Relaxed surfaces of Al2SbP (P-4m2)

Miller indices refer to the conventional cell with roughly a = 4.1 Å, c = 5.8 Å. A slab's termination, or an adsorbate's site, needn't be the most stable one. Unless it was free, the lattice is the bulk crystal's, which may come from another functional.

A (100) slab (8 Al, 4 P and 4 Sb atoms), relaxed in r2SCAN+rVV10 with the first 8 atoms held:
16
Lattice="4.1024 0 0 0 5.8216 0 0 0 28.6383" pbc="T T F"
P 2.051 2.911 11.242
Al 0 4.205 11.242
Sb 0 0 13.294
Al 2.051 1.617 13.294
P 2.051 2.911 15.345
Al 0 4.205 15.345
Sb 0 0 17.396
Al 2.051 1.617 17.396
P 2.051 2.736 7.106
Al 0 3.818 7.52
Sb 0 0.015 9.145
Al 2.051 1.631 9.194
P 2.051 2.963 19.379
Al 0 4.28 19.583
Al 2.051 1.133 20.865
Sb 0 5.696 21.857

A (112) slab (14 Al, 7 P and 7 Sb atoms), relaxed in r2SCAN+rVV10:
28
Lattice="5.8016 0 0 0 8.2189 0 0 0 26.8363" pbc="T T F"
Sb 0.145 4.213 6.84
P 0.024 8.096 7.255
Al 4.883 1.959 7.698
Al 4.553 6.217 7.8
Al 1.406 8.08 9.174
Sb 2.8 2.094 9.256
Al 1.28 4.253 9.273
P 2.799 6.131 9.376
P 5.718 4.112 11.309
Al 4.297 6.069 11.289
Sb 5.751 0.041 11.372
Al 4.239 2.189 11.469
Al 1.354 4.017 13.261
P 2.813 2.09 13.418
Sb 2.8 6.2 13.418
Al 1.354 0.163 13.576
Al 4.239 1.991 15.368
P 5.718 0.069 15.527
Sb 5.751 4.139 15.464
Al 4.297 6.33 15.548
P 2.799 6.268 17.46
Sb 2.8 2.086 17.58
Al 1.28 8.146 17.563
Al 1.406 4.319 17.662
Al 4.553 6.182 19.036
Al 4.883 2.222 19.139
P 0.024 4.303 19.581
Sb 0.145 8.186 19.997

A (113) slab (28 Al, 14 P and 14 Sb atoms), relaxed in r2SCAN+rVV10:
56
Lattice="5.8016 0 0 0 20.9403 0 0 0 25.5704" pbc="T T F"
Sb 5.145 20.445 7.3
P 3.183 14.24 7.801
P 5.687 3.801 7.897
Al 4.399 1.886 8.255
Sb 5.743 8.299 8.388
Al 2.237 12.174 8.551
Al 2.284 16.206 8.58
Al 4.763 5.85 8.676
Sb 3.106 18.82 8.651
Al 4.024 10.258 9.237
Al 1.168 20.568 9.325
P 0.067 11.954 9.532
P 2.611 1.533 9.718
Al 4.614 13.972 9.676
Al 1.277 3.531 9.8
Sb 0.15 16.255 10.164
Sb 2.678 5.72 10.251
Al 1.13 7.854 10.766
Al 4.391 18.298 10.932
P 2.737 9.608 11.222
P 5.79 20.159 11.359
Al 4.241 1.114 11.528
Al 1.385 11.554 11.502
Sb 2.972 13.703 11.8
Sb 5.642 3.28 11.973
Al 1.513 15.802 12.394
Al 4.132 5.41 12.472
P 5.635 7.266 12.785
P 2.942 17.737 12.785
Al 4.132 9.123 13.098
Al 1.513 19.671 13.176
Sb 5.642 11.253 13.597
Sb 2.972 0.83 13.771
Al 4.241 13.419 14.042
Al 1.385 2.979 14.069
P 5.79 15.314 14.211
P 2.737 4.925 14.348
Al 4.391 17.175 14.638
Al 1.13 6.679 14.805
Sb 2.678 8.813 15.319
Sb 0.15 19.218 15.406
Al 1.277 11.002 15.77
Al 4.614 0.561 15.895
P 2.611 13 15.852
P 0.067 2.579 16.038
Al 1.168 14.906 16.246
Al 4.024 4.275 16.334
Al 4.763 8.683 16.894
Sb 3.106 16.654 16.92
Al 2.237 2.359 17.019
Al 2.284 19.268 16.991
Sb 5.743 6.234 17.182
Al 4.399 12.647 17.315
P 5.687 10.732 17.674
P 3.183 0.293 17.77
Sb 5.145 15.028 18.271

A (110) slab (10 Al, 5 P and 5 Sb atoms), relaxed in r2SCAN+rVV10:
20
Lattice="5.8016 0 0 0 5.8216 0 0 0 28.7841" pbc="T T F"
Sb 2.648 0.225 8.265
P 0.107 2.794 8.768
Al 4.662 4.647 8.844
Al 4.197 1.638 9.998
Al 1.589 4.193 10.026
Sb 5.77 5.801 11.429
P 2.9 2.909 11.576
Al 1.389 1.646 12.926
Al 4.34 4.209 12.962
Sb 2.83 0 14.392
P 5.766 2.911 14.392
Al 4.34 1.613 15.822
Al 1.389 4.175 15.858
P 2.9 2.912 17.208
Sb 5.77 0.02 17.355
Al 1.589 1.628 18.758
Al 4.197 4.183 18.786
Al 4.662 1.174 19.94
P 0.107 3.027 20.016
Sb 2.648 5.596 20.519
